Relaxed structures from a DFT study of Al on Hf's site in a stack of amorphous HfO2 between TaN(001) electrodes with 4.8 more O per nm²

They can include metastable forms and reference structures, such as a clean host or a free molecule. Learned potentials proposed many of the starting structures, and made any amorphous part.

A periodic cell (Hf57N65O126Ta65), relaxed in r2SCAN:
313
Lattice="11.2093 0 0 0 11.2093 0 -0.2153 0.2225 28.7962" pbc="T T T"
Ta 3.598 1.141 0.028
Ta 10.757 0.142 0.058
N 5.824 1.402 0.081
Ta 7.877 1.907 0.076
Ta 1.084 2.79 0.122
N 3.256 3.297 0.142
Ta 5.387 3.741 0.06
N 5.091 5.808 0.113
Ta 7.32 6.17 0.125
Ta 1.988 9.802 0.075
N 4.13 10.213 0.119
N 8.359 10.833 0.089
Ta 9.691 4.334 0.157
N 6.889 8.316 0.225
N 11.054 9.235 0.206
N 0.616 4.924 0.264
N 9.368 6.628 0.29
N 2.336 7.668 0.277
N 2.871 5.461 1.557
N 6.195 10.448 1.99
Ta 1.61 0.604 2.071
N 3.717 1.308 2.131
Ta 10.232 2.452 2.126
Ta 7.708 4.033 2.062
N 0.255 7.098 2.106
N 4.598 8.008 2.139
N 8.997 8.784 2.069
N 8.084 1.81 2.221
N 5.501 3.605 2.217
N 10.561 0.183 2.333
Ta 5.901 1.385 2.315
Ta 3.24 3.495 2.33
N 7.08 6.181 2.335
Ta 6.857 8.42 2.336
N 2.025 9.563 2.273
Ta 4.046 10.287 2.294
Ta 8.337 10.79 2.279
N 1.175 2.817 2.39
Ta 0.886 5.038 2.38
Ta 4.863 5.772 2.361
Ta 9.278 6.678 2.442
Ta 2.445 7.363 2.409
Ta 11.121 9.227 2.413
N 9.867 4.577 2.489
N 1.635 0.725 4.29
Ta 3.762 0.986 4.287
N 10.052 2.253 4.314
N 7.54 4.041 4.342
Ta 6.296 10.668 4.33
Ta 7.87 1.808 4.375
Ta 5.283 3.749 4.379
Ta 0.24 7.148 4.383
Ta 4.461 7.805 4.372
Ta 8.801 8.687 4.401
N 8.553 10.902 4.428
Ta 7.317 6.302 4.486
N 6.562 8.436 4.52
Ta 1.816 9.792 4.458
N 4.104 10.028 4.54
Ta 10.725 0.203 4.587
N 5.749 1.62 4.603
Ta 0.998 2.754 4.623
N 3.166 3.147 4.555
N 0.66 4.969 4.613
Ta 2.861 5.39 4.565
N 5.13 5.837 4.62
N 2.343 7.632 4.621
Ta 9.728 4.437 4.694
N 10.896 9.238 4.661
N 9.433 6.592 4.763
N 3.611 1.069 6.545
N 6.178 10.695 6.486
Ta 1.439 0.74 6.594
N 7.956 1.829 6.569
Ta 10.152 2.436 6.636
N 5.598 3.681 6.561
Ta 7.78 4.042 6.609
N 8.909 8.803 6.581
Ta 8.327 10.834 6.6
N 7.173 6.255 6.707
N 0.274 6.983 6.727
N 4.529 7.891 6.702
Ta 6.732 8.519 6.68
N 1.956 9.85 6.67
Ta 3.394 3.262 6.754
Ta 0.663 4.792 6.764
N 2.739 5.447 6.77
Ta 2.286 7.708 6.8
Ta 4.101 10.094 6.795
N 10.494 0.185 6.899
Ta 5.73 1.594 6.865
N 1.174 2.795 6.901
Ta 4.902 5.664 6.877
Ta 11.113 9.21 6.876
N 9.801 4.627 6.993
Ta 9.386 6.802 7.112
Ta 8.001 2.155 8.743
N 10.128 2.355 8.743
Ta 6.118 10.5 8.702
N 8.35 10.919 8.693
N 1.622 0.694 8.771
N 7.609 4.18 8.835
N 6.556 8.368 8.848
Ta 3.809 1.007 8.948
N 3.146 3.167 8.87
Ta 5.333 3.7 8.87
Ta 7.242 6.26 8.914
N 2.414 7.493 8.912
Ta 2.84 5.298 9.014
N 5.007 5.913 9.041
Ta 0.216 7.334 8.987
N 9.054 7.622 9.031
Ta 4.444 8.161 8.956
N -0.001 9.387 9.031
Ta 2.179 9.827 8.965
N 5.987 1.503 9.077
N 0.732 4.829 9.065
Ta 10.37 11.161 9.141
Ta 9.834 4.528 9.253
Ta 0.892 2.554 9.563
N 4.205 10.162 9.653
Ta 8.203 9.017 10.029
O 11.117 0.964 10.659
O 6.54 10.35 10.738
O 8.014 2.16 10.778
O 9.708 5.673 10.841
O 5.114 3.829 10.866
O 2.857 5.361 10.942
O 7.106 6.024 10.855
O 9.458 10.28 10.889
O 4.207 1.16 11.025
O 0.652 7.231 11.028
O 10.726 3.489 11.059
O 4.645 7.899 11.097
O 2.179 9.816 11.084
O 1.898 2.353 11.181
Hf 6.29 1.083 11.337
Hf 5.18 5.862 11.545
O 8.157 8.269 11.781
Hf 4.27 9.841 11.784
Hf 0.752 5.257 11.858
Hf 3.679 2.93 12.325
Hf 0.889 0.86 12.426
Hf 9.064 2.601 12.44
Hf 8.654 6.309 12.472
Hf 1.255 8.546 12.51
O 0.124 10.241 12.706
O 7.914 0.735 12.82
O 5.64 2.348 12.946
O 8.089 4.308 12.898
Hf 9.252 9.724 12.921
O 5.494 10.957 12.968
O 1.944 4.054 13.096
O 4.441 4.782 13.109
O 6.52 6.474 13.15
O 10.247 7.942 13.204
O 2.712 1.151 13.258
O 10.547 5.402 13.34
O 1.611 6.583 13.329
O 10.662 1.811 13.397
O 3.128 9.12 13.351
Hf 6.376 1.061 14.299
O 7.702 8.996 14.291
Hf 3.014 5.159 14.482
O 8.466 2.485 14.569
O 4.258 6.901 14.579
O 9.678 10.616 14.719
O 8.545 6.214 14.791
Hf 11.067 6.762 14.82
Hf 6.301 7.521 14.826
O 1.08 8.613 14.785
O 3.493 3.057 14.902
Hf 7.466 4.336 14.884
O 0.769 0.44 15.172
Hf 2.719 1.012 15.258
O 4.677 0.597 15.443
Hf 3.157 8.342 15.392
Hf 9.991 1.388 15.467
O 5.129 9.081 15.706
O 6.237 2.922 15.792
O 1.729 6.368 15.796
O 7.195 11.306 15.87
O 6.283 5.795 16.005
O 10.006 8.217 16.017
Hf 8.389 9.658 16.123
O -0.041 2.829 16.171
Hf 0.352 9.884 16.154
O 2.619 10.218 16.421
O 8.415 4.316 16.747
O 3.678 4.99 16.653
O 10.617 5.64 16.695
O 7.373 7.953 16.732
Hf 4.427 3.132 16.793
Hf 8.695 6.403 16.901
O 2.761 1.948 17.045
Hf 5.501 10.656 16.994
O 9.906 10.771 17.08
O 9.029 1.906 17.313
O 3.554 7.535 17.28
Hf 10.357 3.767 17.631
O 5.432 1.487 17.784
Hf 2.112 6.064 17.806
Hf 5.277 6.292 17.828
O 0.869 8.821 17.869
O 0.921 0.39 17.961
Hf 7.276 2.658 17.999
O 7.18 10.048 17.972
O 1.249 4.21 18.303
O 5.75 4.16 18.255
O 7.313 6.184 18.627
O 9.461 7.342 18.554
Hf 2.338 10.216 18.649
Hf 1.753 2.21 18.745
O 4.46 10.497 18.772
Hf 10.318 0.151 18.998
O 10.947 2.28 19.149
O 3.749 5.767 19.099
Hf 7.613 8.373 19.147
O 3.662 2.984 19.154
O 5.58 7.947 19.153
O 8.575 3.63 19.26
O 1.036 6.652 19.491
Hf 10.943 8.26 19.547
O 9.33 9.64 19.527
Hf 4.715 1.244 19.769
O 6.797 1.583 19.757
O 2.669 0.738 19.86
O 0.586 10.183 20.017
O 2.801 8.958 20.163
O 9.187 1.065 20.401
Hf 4.489 4.386 20.366
O 10.315 4.945 20.375
Hf 8.199 5.335 20.367
Hf 4.781 9.029 20.757
O 8.259 7.268 20.867
Hf 10.042 2.864 20.961
O 6.98 9.418 20.964
Hf 1.077 5.351 21.119
Hf 7.473 0.299 21.247
O 6.316 4.806 21.164
O 5.281 11.212 21.314
O 0.942 3.2 21.364
O 4.829 2.631 21.487
O 3.083 4.966 21.635
O 10.921 8.345 21.672
O 4.754 7.396 21.834
Hf 1.625 9.524 21.883
O 8.544 4.075 22.086
O 1.886 7.162 22.158
Hf 8.512 8.537 22.446
O 3.534 9.905 22.386
O 8.887 10.548 22.424
O 0.776 11.214 22.576
O 7.165 1.618 22.672
O 10.318 1.886 22.678
Hf 6.292 3.439 22.82
O 0.108 5.352 22.838
Hf 3.681 6.409 23.137
O 9.332 6.843 23.177
Hf 4.434 0.276 23.273
Hf 1.006 2.304 23.306
Hf 0.23 7.359 23.541
O 4.785 4.693 23.841
Hf 9.419 4.835 23.787
Hf 10.322 11.03 23.757
O 2.771 1.292 23.857
O 1.419 9.033 24.009
O 6.213 10.806 23.996
O 7.318 8.324 24.063
O 9.964 8.988 24.219
O 5.238 2.1 24.33
O 2.084 3.748 24.342
O 7.524 3.362 24.55
O 4.487 7.899 24.538
O 2.066 6.596 24.628
O 10.73 3.506 24.65
O 9.017 0.937 24.824
O 7.954 5.7 24.823
O 0.462 1.06 24.993
Hf 7.078 1.283 25.049
O 3.788 10.391 25.013
O 10.588 6.221 25.13
Hf 5.988 9.291 25.328
Hf 3.898 3.444 25.358
Hf 8.795 7.504 25.413
Hf 2.791 8.387 25.5
Hf 2.266 0.368 25.734
Hf 0.937 4.883 25.676
Hf 10.047 2.229 26.306
Hf 7.392 4.455 26.368
O 7.823 9.039 26.49
O 6.264 11.184 26.534
O 3.362 1.725 26.65
O 2.828 4.74 26.552
O 7.833 2.215 26.789
O 5.37 3.887 26.753
O 9.389 4.321 26.831
O 1.909 9.849 26.794
O 0.626 3.207 26.912
O 10.287 0.34 26.99
O 7.296 6.458 26.97
O 0.988 6.544 27.087
O 3.469 7.242 27.062
O 9.99 8.033 27.061
O 5.096 9.065 27.142
Ta 2.583 5.853 28.268
Ta 8.655 9.015 28.338
Ta 6.005 10.571 28.398
N 1.337 0.932 28.543
N 7.308 4.228 28.616
Ta -0.056 7.334 28.586
N 9.845 2.41 28.686
Ta 4.315 8.088 28.715
